Relaxed point defects in Na2Cr2O7 (P-1)

Each is one defect in a periodic cell, named by the atoms that it adds and removes. Nearby atoms may have rearranged, and its site needn't be the most stable one. Unless it was free, the lattice is the bulk crystal's, which may come from another functional.

One O vacancy (Cr12Na12O41, charge +2), loosely relaxed in r2SCAN:
65
Lattice="-6.6245 2.9683 6.371 -6.5547 3.665 -6.6301 -7.6548 -7.0747 -0.4816" pbc="T T T"
O -11.291 -1.258 -6.151
Na -9.066 1.842 -5.736
O -8.885 -0.462 -5.384
Cr -5.509 2.616 -5.127
O -13.673 -3.127 -4.864
Na -13.131 -0.843 -4.778
O -9.94 -2.701 -4.357
O -9.013 3.914 -4.206
O -11.342 -0.573 -2.869
Na -14.882 -2.874 -2.816
O -14.398 -0.574 -2.752
O -7.969 0.251 -2.832
Na -8.377 -3.052 -2.562
O -4.622 -0.452 -2.395
O -12.435 -2.871 -2.063
Cr -14.935 0.744 -2.005
O -11.555 3.876 -2.019
Na -11.456 1.548 -1.848
Na -4.256 1.878 -1.778
Cr -11.482 -1.637 -1.663
O -13.72 1.758 -1.646
Cr -10.576 5.079 -1.557
Cr -7.709 0.575 -1.31
O -6.788 1.864 -1.18
O -10.038 -2.16 -1.136
O -9.168 4.489 -1.026
O -18.963 -1.057 -0.732
O -6.977 -0.784 -0.614
O -15.738 0.221 -0.53
O -9.246 0.852 -0.499
O -12.215 -0.703 -0.347
O -1.675 0.345 -0.147
O -11.398 -5.176 0.244
O -11.163 2.399 0.512
Cr -9.972 -5.781 0.727
Cr -16.463 1.234 0.728
O -14.148 -2.291 0.846
O -13.383 4.615 0.897
Na -16.445 -1.961 0.995
O -4.792 -1.38 1.025
Cr -9.814 1.681 0.953
O -8.941 -4.594 1.076
Cr -12.967 -1.235 1.148
Cr -6.341 -1.011 1.07
Na -9.657 -2.447 1.388
O -8.749 2.749 1.401
Na -13.285 2.425 1.624
O -7.205 -2.227 1.671
O -13.527 0.075 1.916
O -6.618 0.345 1.897
O -11.854 -2 2.031
Na -5.526 2.564 2.072
O -10.146 0.624 2.237
O -11.09 4.808 2.194
O -11.468 -4.596 3.402
O -16.281 -2.323 3.42
O -9.463 -2.138 3.72
O -6.963 2.661 3.929
Cr -10.709 1.004 3.956
Na -7.293 0.339 4.231
Cr -15.193 -3.159 4.28
O -11.891 0.013 4.352
Na -11.736 -2.347 4.476
O -14.014 -2.133 4.672
O -9.453 0.825 4.95

One O vacancy (Cr12Na12O41, charge +1, atomic moments summing to 0.9 μB), loosely relaxed in r2SCAN:
65
Lattice="-6.6245 2.9683 6.371 -6.5547 3.665 -6.6301 -7.6548 -7.0747 -0.4816" pbc="T T T"
O -11.259 -1.292 -6.105
Na -9.081 1.865 -5.743
O -8.823 -0.462 -5.444
O -6.781 1.71 -5.389
Cr -5.541 2.718 -5.13
O -13.701 -3.011 -4.889
Na -13.107 -0.746 -4.728
O -9.839 -2.665 -4.298
O -9.002 3.982 -4.195
O -11.343 -0.589 -2.898
Na -14.941 -2.925 -2.818
O -7.993 -0.181 -2.763
O -14.417 -0.619 -2.731
O -4.659 -0.489 -2.652
Na -8.172 -2.772 -2.511
O -12.432 -2.896 -2.094
Cr -14.98 0.695 -1.993
O -11.636 3.865 -1.952
Na -11.53 1.512 -1.756
Na -4.368 1.823 -1.806
Cr -11.476 -1.664 -1.698
O -13.797 1.76 -1.685
Cr -10.667 5.098 -1.565
Cr -7.619 0.464 -1.35
O -6.783 1.837 -1.439
O -10.04 -2.188 -1.162
O -9.241 4.554 -1.04
O -19.052 -0.985 -0.772
O -6.692 -0.755 -0.508
O -15.715 0.171 -0.485
O -12.208 -0.721 -0.39
O -9.075 0.672 -0.37
O -1.61 0.416 -0.106
O -11.132 2.211 0.483
Cr -9.994 -5.718 0.728
O -3.79 1.855 0.68
O -14.177 -2.252 0.808
Cr -16.411 1.228 0.755
Na -16.463 -2.007 1.008
Cr -9.719 1.602 0.953
O -9.05 -4.466 1.086
Cr -12.967 -1.229 1.109
Cr -6.278 -1.001 1.184
O -4.755 -1.487 1.28
Na -9.625 -2.241 1.406
O -8.682 2.715 1.402
Na -13.177 2.474 1.698
O -7.256 -2.157 1.761
O -13.479 0.101 1.867
O -11.881 -2.031 1.992
O -6.516 0.384 1.983
Na -5.578 2.587 2.03
O -11.077 4.953 2.168
O -10.015 0.484 2.271
O -11.592 -4.624 3.35
O -16.408 -2.434 3.403
O -9.567 -2.244 3.764
Cr -10.695 0.989 3.868
O -6.947 2.695 3.961
Na -7.371 0.354 4.168
Cr -15.23 -3.118 4.262
O -11.87 -0.01 4.287
Na -11.818 -2.344 4.485
O -14.103 -1.994 4.547
O -9.488 0.94 4.948

One O vacancy (Cr12Na12O41), loosely relaxed in r2SCAN:
65
Lattice="-6.6245 2.9683 6.371 -6.5547 3.665 -6.6301 -7.6548 -7.0747 -0.4816" pbc="T T T"
O -11.23 -1.331 -6.095
Na -9.093 1.851 -5.793
O -6.806 1.743 -5.315
Cr -5.555 2.745 -5.1
O -13.701 -2.961 -4.888
Na -13.076 -0.706 -4.726
O -9.776 -2.667 -4.29
O -4.464 2.032 -4.16
O -9.023 4.031 -4.154
O -9.808 -5.379 -2.923
O -11.34 -0.605 -2.9
Na -14.919 -2.991 -2.777
O -8.043 -0.167 -2.802
O -14.408 -0.675 -2.737
Na -8.023 -2.643 -2.414
O -12.411 -2.919 -2.081
Cr -14.976 0.644 -2.01
O -11.675 3.85 -1.953
Na -4.409 1.761 -1.774
Cr -11.463 -1.676 -1.695
Na -11.52 1.488 -1.654
O -13.799 1.723 -1.733
Cr -10.714 5.092 -1.572
Cr -7.657 0.495 -1.39
O -6.763 1.852 -1.427
O -10.025 -2.19 -1.159
O -9.27 4.565 -1.08
O -19.081 -1.003 -0.756
O -6.772 -0.807 -0.545
O -15.685 0.135 -0.485
O -12.205 -0.723 -0.397
O -9.068 0.693 -0.364
O -1.64 0.44 -0.068
O -11.165 2.201 0.513
Cr -16.371 1.205 0.75
O -3.836 1.869 0.707
Cr -10.034 -5.682 0.757
O -14.175 -2.231 0.828
Cr -9.697 1.65 0.949
O -15.411 2.489 0.89
O -9.105 -4.414 1.094
Na -16.465 -2.037 1.066
Cr -12.952 -1.214 1.114
Cr -6.295 -1.015 1.111
O -4.762 -1.513 1.155
Na -9.581 -2.108 1.399
O -8.607 2.734 1.393
O -7.251 -2.168 1.757
Na -13.126 2.499 1.765
O -13.456 0.117 1.872
O -6.5 0.384 1.908
Na -5.761 2.584 1.944
O -11.862 -2.014 1.989
O -9.958 0.454 2.272
O -11.678 -4.617 3.35
O -11.218 2.451 3.693
O -9.583 -2.322 3.753
Cr -10.636 0.95 3.84
Na -7.378 0.312 4.043
O -6.979 2.711 3.996
Cr -15.254 -3.1 4.3
O -11.832 -0.042 4.259
Na -11.828 -2.342 4.46
O -14.117 -1.983 4.585
O -9.424 0.892 4.926

One interstitial O atom (Cr12Na12O43, charge -2), loosely relaxed in r2SCAN:
67
Lattice="-6.6245 2.9683 6.371 -6.5547 3.665 -6.6301 -7.6548 -7.0747 -0.4816" pbc="T T T"
O -10.907 -0.985 -6.15
O -13.628 -3.01 -5.131
Na -12.977 -0.89 -4.928
Na -8.956 1.677 -4.893
Cr -6.011 2.447 -4.898
O -9.836 -2.715 -4.451
O -9.071 3.985 -4.498
O -11.256 1.836 -4.178
O -6.857 1.8 -3.617
Na -15.045 -3.057 -3.128
O -11.408 -0.804 -3.097
O -14.322 -0.642 -2.889
Na -8.275 -2.732 -2.691
O -4.433 -0.508 -2.512
O -12.586 -3.008 -2.201
O -7.476 -0.635 -2.24
Cr -14.848 0.687 -2.15
Na -4.589 1.785 -2.177
O -9.106 1.507 -2.128
O -13.653 1.761 -1.937
O -16.734 -2.301 -1.846
Cr -11.61 -1.774 -1.839
O -11.656 4.157 -1.796
Cr -10.561 5.381 -1.787
Na -11.319 1.926 -1.73
Cr -4.505 -1.642 -1.356
Cr -7.937 0.669 -1.398
O -10.182 -2.31 -1.295
O -18.617 -0.549 -1.172
O -6.711 1.611 -0.947
O -12.345 -0.759 -0.586
O -15.499 0.265 -0.576
O -1.778 0.719 -0.39
O -5.3 -0.842 -0.006
O -11.615 -5.107 0.063
O -8.681 0.057 0.094
O -13.5 4.978 0.162
Cr -10.146 -5.586 0.536
Na -16.595 -2.16 0.514
Cr -16.174 1.275 0.712
O -10.871 1.628 0.689
O -14.093 -2.281 0.892
O -9.203 -4.352 0.963
Cr -12.917 -1.18 1.015
O -15.092 2.397 1.147
Na -9.409 -2.07 1.242
Cr -9.383 1.247 1.218
O -8.433 2.545 1.245
O -7.086 -2.317 1.427
Cr -5.905 -1.211 1.578
O -11.168 4.691 1.56
O -11.672 -1.817 1.81
O -13.442 0.144 1.772
Na -5.873 2.426 1.826
Na -12.705 2.417 2.079
O -6.461 0.144 2.238
O -9.416 0.492 2.627
O -11.649 -4.602 2.903
O -16.519 -2.318 3.065
O -9.47 -2.288 3.626
O -7.138 2.751 3.788
Cr -15.359 -2.977 3.975
Na -11.812 -2.325 4.171
O -14.167 -1.893 4.182
O -11.999 0.065 4.532
Na -7.409 0.559 4.619
O -9.674 0.872 5.532

One interstitial O atom (Cr12Na12O43, charge -1, atomic moments summing to 0.9 μB), loosely relaxed in r2SCAN:
67
Lattice="-6.6245 2.9683 6.371 -6.5547 3.665 -6.6301 -7.6548 -7.0747 -0.4816" pbc="T T T"
O -10.897 -1.088 -6.112
O -13.765 -2.934 -5.135
Na -9.083 1.709 -5.051
Cr -5.867 2.572 -5.023
Na -12.906 -0.844 -4.81
O -9.126 3.994 -4.466
O -9.739 -2.671 -4.331
O -11.334 1.798 -4.238
O -6.101 1.69 -3.662
Na -15.058 -3.021 -3.125
O -11.304 -0.726 -2.972
O -14.312 -0.68 -2.839
Na -8.137 -2.743 -2.55
O -8.932 1.669 -2.466
O -7.452 -0.549 -2.307
O -12.522 -2.97 -2.218
Cr -14.851 0.634 -2.078
O -13.67 1.728 -1.905
O -16.788 -2.276 -1.837
Cr -11.53 -1.777 -1.776
Na -11.298 1.739 -1.842
Na -4.536 1.766 -1.845
O -11.671 4.01 -1.751
Cr -10.649 5.273 -1.747
Cr -7.959 0.772 -1.532
Cr -4.539 -1.624 -1.355
O -10.122 -2.364 -1.239
O -18.843 -0.55 -1.187
O -6.751 1.672 -0.971
O -12.258 -0.808 -0.485
O -15.46 0.193 -0.487
O -1.813 0.73 -0.364
O -8.879 0.201 -0.141
O -5.284 -0.742 -0.022
O -13.565 5.003 0.251
Cr -10.184 -5.581 0.561
Na -16.328 -2.161 0.556
O -4.008 1.966 0.574
O -10.965 1.792 0.651
Cr -16.128 1.253 0.774
O -14.049 -2.353 0.908
O -10.9 5.194 0.922
O -9.291 -4.336 1.034
Cr -12.881 -1.247 1.09
Cr -9.496 1.292 1.122
O -15.075 2.433 1.123
O -7.121 -2.312 1.277
Na -9.435 -2.027 1.319
O -8.477 2.53 1.257
Cr -5.958 -1.205 1.516
O -13.43 0.079 1.825
Na -5.987 2.381 1.802
O -11.679 -1.893 1.937
Na -12.772 2.363 2.066
O -6.552 0.107 2.228
O -9.549 0.389 2.443
O -11.795 -4.703 2.975
O -16.54 -2.373 3.054
O -9.507 -2.363 3.73
O -11.026 2.429 3.829
O -7.211 2.661 3.83
Cr -15.392 -3.032 3.979
O -14.166 -1.983 4.153
Na -11.795 -2.201 4.345
O -12.122 0.124 4.589
Na -7.46 0.476 4.655
O -9.727 0.816 5.527

O in place of one Na atom (Cr12Na11O43, charge +1), loosely relaxed in r2SCAN:
66
Lattice="-6.6245 2.9683 6.371 -6.5547 3.665 -6.6301 -7.6548 -7.0747 -0.4816" pbc="T T T"
O -11.042 -1.449 -6.268
Na -9.175 1.767 -5.366
O -8.716 -0.568 -5.309
O -13.486 -2.947 -5.08
Cr -5.546 2.591 -4.951
Na -12.783 -0.546 -4.886
O -11.469 1.692 -4.844
O -6.881 1.705 -4.737
O -9.711 -2.911 -4.471
O -4.388 2.046 -3.995
O -8.753 4.173 -3.948
O -11.268 -0.92 -2.982
O -14.125 -0.388 -2.952
O -9.642 1.629 -2.874
O -9.775 -5.589 -2.79
Na -14.663 -2.661 -2.838
O -7.774 -0.308 -2.598
Na -8.14 -2.954 -2.478
O -10.961 3.5 -2.474
Cr -14.723 0.851 -2.104
O -12.504 -3.056 -2.015
O -10.55 2.26 -1.953
O -5.782 -2.726 -1.774
Cr -8.323 0.967 -1.845
O -13.612 1.962 -1.793
Cr -11.469 -1.844 -1.7
Cr -4.797 -1.469 -1.55
Na -4.412 1.742 -1.588
O -7.175 2.047 -1.628
Cr -10.496 4.926 -1.482
O -16.721 -2.407 -1.324
O -10.048 -2.418 -1.18
O -15.376 0.216 -0.602
O -12.165 -0.854 -0.401
O -9.015 0.499 -0.379
O -5.509 -0.392 -0.337
O -11.645 5.294 -0.28
O -1.561 0.319 0.085
Cr -16.21 1.093 0.673
O -14.132 -2.356 0.84
O -10.865 2.237 0.753
Cr -9.888 -5.682 0.852
O -7.363 -1.992 0.943
O -3.751 1.789 0.913
O -8.977 -4.375 1.007
Cr -12.908 -1.329 1.101
Cr -9.521 1.444 1.092
Cr -6.088 -1.047 1.2
Na -16.401 -2.281 1.258
Na -9.61 -2.15 1.283
O -8.343 2.469 1.462
Na -12.995 2.299 1.751
O -13.415 -0.002 1.864
O -11.813 -2.112 1.995
Na -5.843 2.472 2.008
O -6.465 0.183 2.174
O -9.736 0.33 2.225
O -11.346 2.438 3.522
O -11.554 -4.593 3.666
O -9.371 -2.086 3.716
Na -8.094 0.273 3.93
O -7.036 2.415 4.128
Cr -15.205 -3.33 4.405
Na -11.65 -1.983 4.36
O -13.997 -2.27 4.563
O -9.949 1.018 5.305

O in place of one Na atom (Cr12Na11O43, charge -1), loosely relaxed in r2SCAN:
66
Lattice="-6.6245 2.9683 6.371 -6.5547 3.665 -6.6301 -7.6548 -7.0747 -0.4816" pbc="T T T"
O -13.547 -2.558 -5.337
O -8.545 -0.553 -5.2
Na -9.244 1.684 -5.195
Cr -5.726 2.72 -5.133
O -11.543 1.646 -4.483
O -14.336 -3.404 -4.446
O -9.727 -2.823 -4.361
O -14.168 -0.582 -2.787
O -8.958 1.681 -2.791
O -10.872 -0.645 -2.704
O -7.335 -0.398 -2.566
Na -7.989 -2.706 -2.449
O -12.246 -2.884 -2.22
Na -14.69 -2.759 -2.237
Na -11.271 1.668 -2.149
Cr -14.729 0.703 -2.028
O -13.574 1.834 -1.867
Na -4.404 1.836 -1.859
Cr -7.899 0.928 -1.843
O -11.618 3.94 -1.769
Cr -11.252 -1.759 -1.625
Cr -4.552 -1.584 -1.492
O -6.695 1.959 -1.501
Cr -10.691 5.218 -1.475
O -16.865 -2.309 -1.435
O -9.91 -2.436 -1.018
O -19.083 -0.874 -0.717
O -15.248 0.165 -0.442
O -8.692 0.443 -0.371
O -12.09 -0.872 -0.34
O -5.253 -0.631 -0.194
O -1.766 0.663 -0.114
O -11.709 -4.955 0.012
O -17.449 1.633 0.083
O -10.836 1.854 0.531
O -13.45 4.673 0.644
Cr -10.38 -5.624 0.674
Cr -16.09 1.146 0.769
O -14.123 -2.305 0.86
Na -16.508 -2.166 0.971
O -7.344 -1.96 0.987
Cr -9.38 1.326 0.995
Cr -12.892 -1.283 1.15
Cr -6.027 -1.11 1.316
O -9.511 -4.516 1.42
O -8.411 2.558 1.362
Na -9.555 -2.214 1.457
Na -12.76 2.409 1.738
O -13.391 0.078 1.854
O -11.825 -2.032 2.093
O -6.42 0.227 2.136
O -3.139 0.263 2.15
Na -5.817 2.501 2.077
O -11.258 4.856 2.07
O -9.475 0.261 2.2
O -16.469 -2.459 3.298
O -11.723 -4.548 3.394
O -11.046 2.396 3.631
O -9.442 -2.317 3.835
Na -7.737 0.341 4.138
O -7.116 2.604 4.08
Cr -15.324 -3.095 4.238
O -14.121 -2.024 4.38
Na -11.771 -2.215 4.52
O -12.149 0.148 4.538
O -9.724 0.859 5.375

O in place of one Cr atom (Cr11Na12O43, charge -2), loosely relaxed in r2SCAN:
66
Lattice="-6.6245 2.9683 6.371 -6.5547 3.665 -6.6301 -7.6548 -7.0747 -0.4816" pbc="T T T"
O -11.109 -1.416 -6.068
Na -9.744 1.899 -5.398
O -8.736 -0.528 -5.308
O -6.797 1.759 -5.212
Cr -5.572 2.795 -5.059
O -13.685 -2.931 -4.787
Na -12.839 -0.458 -4.732
O -11.798 1.664 -4.256
O -9.701 -2.766 -4.224
O -9.107 4.129 -4.192
O -9.187 1.547 -2.975
Na -15.099 -2.83 -2.909
O -11.231 -0.829 -2.847
O -7.424 -0.412 -2.757
O -14.268 -0.622 -2.715
Na -7.874 -2.68 -2.279
Cr -8.015 0.915 -2.07
O -12.312 -3.118 -2.045
Na -11.37 1.631 -2.018
Cr -14.828 0.657 -1.908
O -6.852 2.026 -1.857
Na -4.472 1.544 -1.818
O -11.723 3.946 -1.817
O -5.66 -2.631 -1.648
Cr -11.387 -1.872 -1.632
Cr -4.469 -1.492 -1.587
O -13.656 1.711 -1.571
Cr -10.787 5.208 -1.504
O -9.944 -2.362 -1.08
O -9.328 4.727 -0.959
O -19.219 -0.872 -0.749
O -8.713 0.448 -0.545
O -4.758 -0.363 -0.448
O -15.519 0.095 -0.4
O -12.179 -0.945 -0.348
O -1.611 0.542 -0.078
O -11.407 -4.953 0.246
O -10.816 1.881 0.351
Cr -10.002 -5.576 0.737
Cr -16.26 1.132 0.839
Cr -9.392 1.276 0.849
O -14.084 -2.394 1.022
Na -16.417 -2.311 1.005
O -9.001 -4.395 1.161
O -7.262 -2.125 1.2
Cr -12.88 -1.326 1.207
O -8.386 2.448 1.312
Na -9.493 -2.134 1.41
Na -12.689 2.376 1.724
O -13.403 0.053 1.855
O -6.573 -0.01 2.021
O -9.584 0.155 1.981
Na -5.747 2.079 2.019
O -11.739 -1.986 2.129
O -11.009 5.031 2.122
O -6.585 -1.424 2.263
O -11.747 -4.582 3.356
O -16.431 -2.512 3.375
O -10.997 2.279 3.352
O -9.423 -2.251 3.877
Na -7.894 0.214 3.914
O -7.072 2.545 4.016
Cr -15.244 -3.175 4.236
O -14.044 -2.095 4.387
Na -11.684 -1.854 4.543
O -9.672 0.736 5.2

O in place of one Cr atom (Cr11Na12O43, charge -1, atomic moments summing to 0.9 μB), loosely relaxed in r2SCAN:
66
Lattice="-6.6245 2.9683 6.371 -6.5547 3.665 -6.6301 -7.6548 -7.0747 -0.4816" pbc="T T T"
O -11.096 -1.381 -6.082
Na -9.37 1.878 -5.405
O -8.698 -0.526 -5.331
O -6.846 1.741 -5.227
Cr -5.597 2.753 -5.066
O -13.691 -2.967 -4.79
Na -12.905 -0.662 -4.746
O -9.695 -2.754 -4.263
O -11.699 1.748 -4.301
O -9.076 4.164 -4.192
Na -15.112 -2.88 -2.899
O -11.275 -0.764 -2.868
O -9.196 1.57 -2.912
O -14.304 -0.668 -2.762
O -7.47 -0.427 -2.736
Na -7.933 -2.719 -2.38
O -12.302 -3.087 -2.075
Cr -14.856 0.635 -1.99
Cr -8.024 0.901 -2.029
Na -11.351 1.619 -1.939
Na -4.472 1.535 -1.787
O -13.672 1.709 -1.752
O -6.837 1.985 -1.822
O -11.765 3.919 -1.832
Cr -11.399 -1.827 -1.662
O -5.745 -2.638 -1.589
Cr -4.537 -1.517 -1.489
Cr -10.813 5.174 -1.511
O -9.946 -2.301 -1.125
O -9.359 4.679 -0.973
O -19.232 -0.912 -0.746
O -15.511 0.127 -0.453
O -8.702 0.428 -0.49
O -12.184 -0.918 -0.361
O -4.843 -0.42 -0.336
O -1.645 0.542 -0.084
O -11.387 -4.911 0.268
O -10.797 1.872 0.436
Cr -9.98 -5.545 0.735
Cr -16.245 1.151 0.804
Cr -9.363 1.276 0.898
O -14.087 -2.38 1.007
Na -16.435 -2.293 0.998
O -8.945 -4.371 1.118
Cr -12.888 -1.304 1.191
O -7.192 -2.13 1.252
O -8.344 2.447 1.326
Na -9.537 -2.133 1.365
O -13.414 0.068 1.846
Na -12.679 2.378 1.785
O -9.51 0.163 2.05
Na -5.747 2.351 2.019
O -11.748 -1.966 2.114
O -6.381 -1.371 2.074
O -6.523 -0.018 2.054
O -11.053 4.967 2.118
O -11.77 -4.602 3.362
O -16.441 -2.505 3.366
O -11.036 2.286 3.471
O -9.463 -2.311 3.786
Na -7.921 0.275 4.041
O -7.106 2.528 4.014
Cr -15.266 -3.18 4.23
O -14.057 -2.115 4.379
Na -11.7 -1.843 4.525
O -9.741 0.696 5.282

O in place of one Cr atom (Cr11Na12O43, charge +1, atomic moments summing to 0.8 μB), loosely relaxed in r2SCAN:
66
Lattice="-6.6245 2.9683 6.371 -6.5547 3.665 -6.6301 -7.6548 -7.0747 -0.4816" pbc="T T T"
O -11.047 -1.33 -6.078
O -6.671 1.825 -5.524
O -8.649 -0.55 -5.2
Na -9.098 1.789 -5.143
Cr -5.478 2.947 -5.123
O -13.724 -2.901 -4.762
Na -12.991 -0.668 -4.789
O -11.379 1.905 -4.437
O -9.7 -2.848 -4.335
O -8.958 4.073 -4.06
O -9.861 -5.492 -2.886
O -11.318 -0.777 -2.903
Na -14.819 -2.866 -2.766
O -14.296 -0.553 -2.802
O -9.119 1.539 -2.724
O -7.391 -0.457 -2.623
Na -7.996 -2.755 -2.458
O -12.43 -3.034 -2.036
Cr -14.844 0.759 -2.049
Na -11.359 1.465 -2.041
O -10.565 4.739 -1.969
Cr -7.95 0.846 -1.863
O -13.671 1.872 -1.883
O -11.63 3.983 -1.92
O -5.543 -2.844 -1.776
Na -4.45 1.749 -1.832
Cr -11.429 -1.824 -1.681
O -6.773 1.938 -1.636
Cr -4.62 -1.563 -1.471
O -9.985 -2.375 -1.22
O -9.523 4.438 -1.234
O -19.101 -0.601 -0.644
O -15.45 0.239 -0.49
O -12.097 -0.896 -0.333
O -8.632 0.345 -0.331
O -5.391 -0.587 -0.213
O -1.628 0.49 0.013
O -11.503 -5.186 0.391
O -10.849 1.812 0.363
Cr -10.016 -5.641 0.834
O -14.167 -2.3 0.833
Cr -16.206 1.157 0.811
Cr -9.417 1.308 0.921
O -9.115 -4.357 1.167
Na -16.429 -2.224 1.187
O -7.201 -2.147 1.179
Cr -12.894 -1.352 1.155
Na -9.558 -2.075 1.329
O -8.47 2.561 1.288
Cr -6.013 -1.063 1.353
Na -12.736 2.315 1.73
O -13.346 0 1.897
Na -5.993 2.506 1.867
O -11.866 -2.2 2.066
O -6.549 0.254 2.116
O -11.002 5.082 2.107
O -9.593 0.296 2.161
O -11.629 -4.966 3.394
O -11.123 2.382 3.621
O -9.511 -2.247 3.764
Na -8.002 0.39 3.98
O -7.029 2.607 4.075
Cr -15.277 -3.16 4.336
O -14.131 -2.035 4.51
Na -11.797 -2.221 4.555
O -9.786 0.944 5.439

Na in place of one O atom (Cr12Na13O41, charge +1, atomic moments summing to 1.6 μB), loosely relaxed in r2SCAN:
66
Lattice="-6.6245 2.9683 6.371 -6.5547 3.665 -6.6301 -7.6548 -7.0747 -0.4816" pbc="T T T"
Na -13.392 -0.955 -5.653
O -8.942 -0.449 -5.492
Na -9.021 1.941 -5.453
O -6.731 1.543 -5.283
Cr -5.564 2.642 -5.034
O -13.82 -3.118 -4.804
O -10.025 -2.653 -4.601
O -11.349 1.366 -4.262
O -9.227 4.167 -4.172
Na -9.996 -0.521 -3.397
O -14.1 -0.655 -2.981
O -9.626 -5.15 -2.879
Na -15.006 -2.905 -2.771
Na -8.109 -2.927 -2.465
O -7.644 -0.563 -2.548
O -9.311 1.454 -2.328
Cr -14.771 0.614 -2.25
O -12.716 -3.141 -2.017
O -13.693 1.795 -2.02
Na -4.384 1.742 -1.8
O -11.752 4 -1.801
Cr -8.003 0.758 -1.68
O -6.78 1.798 -1.674
O -7.394 -5.101 -1.511
O -16.964 -2.334 -1.527
O -10.098 -1.961 -1.51
Na -11.487 1.75 -1.499
Cr -10.776 5.244 -1.507
Cr -4.451 -1.664 -1.437
Cr -11.742 -2.045 -1.349
O -19.156 -0.934 -0.652
O -15.461 0.176 -0.674
O -12.458 -0.565 -0.536
O -17.777 1.618 -0.219
O -8.452 0.278 -0.061
O -1.861 0.461 -0.079
O -4.978 -0.86 0.04
O -11.646 -5.038 0.198
Cr -16.366 1.183 0.437
Cr -10.212 -5.584 0.715
O -10.671 1.78 0.691
O -9.206 -4.352 0.971
Na -16.393 -2.167 1.042
O -14.055 -2.214 1.005
O -7.095 -2.269 1.069
Cr -12.946 -1.027 1.073
Na -9.397 -1.954 1.179
Cr -9.195 1.316 1.176
O -8.234 2.583 1.422
Cr -5.811 -1.382 1.489
O -11.635 -1.625 1.812
O -13.532 0.254 1.867
Na -12.597 2.395 2.038
Na -5.856 2.529 2.036
O -6.246 -0.037 2.247
O -11.024 4.931 2.219
O -9.271 0.362 2.46
O -11.818 -4.466 3.401
O -9.418 -2.473 3.488
O -11.006 2.465 3.812
Na -11.67 -2.128 4.107
O -7.095 2.706 4.079
Na -7.578 0.361 4.165
Cr -15.258 -3.077 4.4
O -12.129 0.164 4.52
O -9.619 0.692 5.267

Na in place of one O atom (Cr12Na13O41, charge -1), loosely relaxed in r2SCAN:
66
Lattice="-6.6245 2.9683 6.371 -6.5547 3.665 -6.6301 -7.6548 -7.0747 -0.4816" pbc="T T T"
Na -13.457 -0.937 -5.647
O -8.961 -0.457 -5.465
Na -9.077 1.887 -5.323
O -6.76 1.524 -5.222
Cr -5.578 2.63 -5.019
O -13.813 -3.101 -4.809
O -9.952 -2.712 -4.561
O -11.425 1.322 -4.248
O -9.234 4.082 -4.164
Na -10.073 -0.553 -3.406
O -14.202 -0.631 -3.015
O -9.624 -5.143 -2.863
Na -14.964 -2.883 -2.771
O -7.627 -0.621 -2.572
Na -8.094 -2.954 -2.475
O -4.332 -0.458 -2.524
O -9.32 1.401 -2.466
Cr -14.823 0.656 -2.264
O -12.629 -3.003 -2.047
O -13.701 1.807 -2.036
Cr -7.98 0.759 -1.773
O -6.768 1.833 -1.799
Na -4.367 1.848 -1.787
O -11.713 3.964 -1.83
Na -11.477 1.724 -1.575
O -7.371 -5.081 -1.514
O -16.943 -2.339 -1.487
Cr -10.758 5.223 -1.504
O -10.073 -2.041 -1.365
Cr -11.7 -1.872 -1.379
Cr -4.405 -1.656 -1.432
O -19.185 -0.989 -0.661
O -15.471 0.193 -0.684
O -12.37 -0.477 -0.547
O -8.46 0.363 -0.134
O -1.828 0.458 -0.067
O -17.822 1.573 -0.121
O -4.963 -0.914 0.057
Cr -16.366 1.155 0.474
Cr -10.23 -5.644 0.73
O -10.673 1.85 0.672
O -4.038 1.914 0.677
O -9.278 -4.363 1.004
O -7.15 -2.259 1.032
O -14.051 -2.203 0.983
Na -16.401 -2.193 1.082
Cr -12.916 -1.039 1.068
Cr -9.192 1.347 1.134
Na -9.443 -1.991 1.166
O -8.207 2.601 1.417
Cr -5.852 -1.391 1.482
O -13.525 0.252 1.84
O -11.653 -1.621 1.889
Na -5.842 2.519 2.045
Na -12.563 2.385 2.091
O -6.257 -0.021 2.226
O -11.016 4.926 2.224
O -9.273 0.355 2.397
O -11.791 -4.471 3.411
O -9.476 -2.375 3.511
Na -7.578 0.377 4.123
O -7.068 2.69 4.08
Na -11.712 -2.135 4.17
Cr -15.243 -3.086 4.401
O -12.067 0.161 4.488
O -9.56 0.715 5.287

Cr in place of one O atom (Cr13Na12O41, charge +2), loosely relaxed in r2SCAN:
66
Lattice="-6.6245 2.9683 6.371 -6.5547 3.665 -6.6301 -7.6548 -7.0747 -0.4816" pbc="T T T"
O -11.07 -1.23 -6.247
O -6.681 1.686 -5.425
Cr -5.482 2.77 -5.252
O -13.639 -3.038 -4.867
Na -12.902 -0.839 -4.837
O -10.962 2.056 -4.789
Na -8.749 1.503 -4.462
O -9.872 -2.786 -4.441
O -8.758 3.982 -4.034
O -11.338 -0.621 -3.047
O -14.313 -0.521 -2.91
O -9.844 -5.421 -2.831
Na -8.202 -2.882 -2.661
Na -14.816 -2.807 -2.611
O -8.936 0.824 -2.325
O -12.42 -2.903 -2.154
Na -4.449 1.965 -2.204
Cr -14.818 0.748 -2.057
Cr -5.229 -1.388 -1.964
Na -11.267 1.56 -1.867
Cr -11.452 -1.654 -1.814
O -11.654 3.871 -1.806
O -13.598 1.737 -1.653
O -16.921 -2.289 -1.597
O -6.996 -0.916 -1.564
Cr -10.747 5.185 -1.634
O -9.999 -2.155 -1.311
Cr -7.777 0.533 -1.253
O -6.76 1.774 -1.231
O -3.703 -1.248 -1.017
O -19.166 -0.809 -0.924
O -15.576 0.167 -0.585
O -12.17 -0.702 -0.52
O -1.455 0.538 0.078
O -8.533 0.267 0.274
Cr -4.321 -0.582 0.422
O -10.725 1.869 0.466
O -13.983 -2.373 0.749
Cr -16.29 1.175 0.681
O -4.051 1.157 0.729
Cr -10.032 -5.818 0.836
Na -16.303 -2.058 0.786
Cr -12.862 -1.234 1.005
Na -12.901 2.302 1.043
O -15.282 2.391 1.032
O -9.59 -4.331 1.117
O -7.14 -2.372 1.073
Na -9.441 -1.992 1.281
Cr -9.38 1.486 1.272
O -8.389 2.738 1.43
Cr -6.139 -1.171 1.492
O -13.507 0.062 1.714
O -11.687 -1.862 1.906
O -10.884 5.024 1.874
Na -5.951 2.412 1.992
O -6.596 0.082 2.393
O -9.659 0.766 2.676
O -11.782 -4.694 3.151
O -11.761 2.631 3.188
O -9.342 -2.055 3.739
O -12.131 0.042 4.14
O -7.128 2.586 4.051
Cr -15.228 -3.134 4.298
Na -11.677 -2.248 4.279
Na -7.874 0.332 4.314
O -14.023 -2.07 4.361
